Relaxed point defects in MnScTiLi3O6 (C2)

Each is one defect in a periodic cell, named by the atoms that it adds and removes. Nearby atoms may have rearranged, and its site needn't be the most stable one. Unless it was free, the lattice is the bulk crystal's, which may come from another functional.

One O vacancy (Li24Mn8O47Sc8Ti8), relaxed in r2SCAN+U:
95
Lattice="3.4861 0 -9.7095 10.5295 0 0.0247 -15.7942 -9.1561 -0.037" pbc="T T T"
Sc -7.034 -7.657 -9.72
Sc -1.778 -7.622 -9.714
Ti -4.407 -6.109 -9.703
Mn 3.487 -4.57 -9.689
Sc 6.108 -3.068 -9.696
Ti 3.487 -1.514 -9.703
O -8.83 -7.472 -8.62
O -3.549 -7.482 -8.602
O -6.052 -6.142 -8.602
O -0.804 -6.117 -8.611
O -3.649 -4.647 -8.566
O 1.588 -4.626 -8.579
O 4.335 -2.897 -8.589
O 1.836 -1.573 -8.602
O 7.132 -1.615 -8.571
O 4.259 -0.066 -8.568
O 9.537 -0.046 -8.522
Li -5.306 -7.577 -7.302
Li -0.003 -7.59 -7.289
Li -2.631 -6.06 -7.295
Li 2.633 -6.087 -7.273
Li -5.294 -4.761 -7.282
Li 0.012 -4.844 -7.275
Li 2.568 -2.974 -7.289
Li 5.213 -1.494 -7.267
Li 10.593 -1.316 -7.25
Li 7.91 -0.21 -7.272
Li 2.627 -0.118 -7.277
Li 7.686 -3.039 -7.21
O -7.007 -7.482 -5.976
O -1.747 -7.488 -5.976
O -4.519 -6.152 -5.965
O 0.754 -6.16 -5.972
O -1.656 -4.66 -6.002
O 3.607 -4.659 -5.971
O 0.889 -2.892 -5.984
O 6.139 -2.914 -5.957
O 3.382 -1.572 -5.963
O 8.635 -1.58 -5.959
O 6.242 -0.077 -5.976
O 11.509 -0.063 -5.963
Mn -11.419 -9.148 -4.882
Mn -6.158 -9.147 -4.859
Sc -8.785 -7.637 -4.881
Sc -3.522 -7.633 -4.861
Ti -6.155 -6.109 -4.855
Ti -0.889 -6.113 -4.85
Sc -0.891 -3.055 -4.894
Mn -3.523 -4.577 -4.846
Mn 1.742 -4.571 -4.849
Sc 4.371 -3.06 -4.848
Ti 1.743 -1.532 -4.849
Ti 7.005 -1.528 -4.832
O -10.557 -7.48 -3.768
O -7.797 -6.155 -3.75
O -2.662 -2.908 -3.759
O 0.101 -1.575 -3.753
O -5.295 -7.485 -3.738
O -2.52 -6.155 -3.745
O -5.393 -4.649 -3.729
O -0.126 -4.648 -3.737
O 2.595 -2.9 -3.733
O 5.364 -1.579 -3.732
O 2.503 -0.077 -3.718
O 7.767 -0.079 -3.707
Li -1.71 -7.591 -2.406
Li -7.03 -7.541 -2.426
Li -4.384 -6.078 -2.426
Li 0.906 -6.072 -2.412
Li -7.007 -4.71 -2.415
Li -1.741 -4.747 -2.443
Li 0.857 -2.974 -2.427
Li 6.145 -3.003 -2.417
Li 3.475 -1.456 -2.432
Li 8.742 -1.494 -2.414
Li 6.126 -0.155 -2.414
Li 0.864 -0.138 -2.424
O -11.302 -9.147 -1.212
O -3.396 -4.646 -1.156
O -8.745 -7.47 -1.126
O -3.491 -7.474 -1.115
O -6.25 -6.135 -1.108
O -0.992 -6.128 -1.1
O 1.868 -4.652 -1.116
O 4.419 -2.988 -1.095
O -0.845 -2.895 -1.128
O 1.652 -1.568 -1.102
O 6.926 -1.594 -1.131
O 9.772 -0.066 -1.101
Sc -2.61 -3.048 -0.071
Mn -13.143 -9.148 -0.033
Ti -2.62 -6.103 -0.015
Mn -5.251 -4.551 -0.019
Ti 5.227 -1.556 -0.031
Mn 7.871 -0.004 0.008
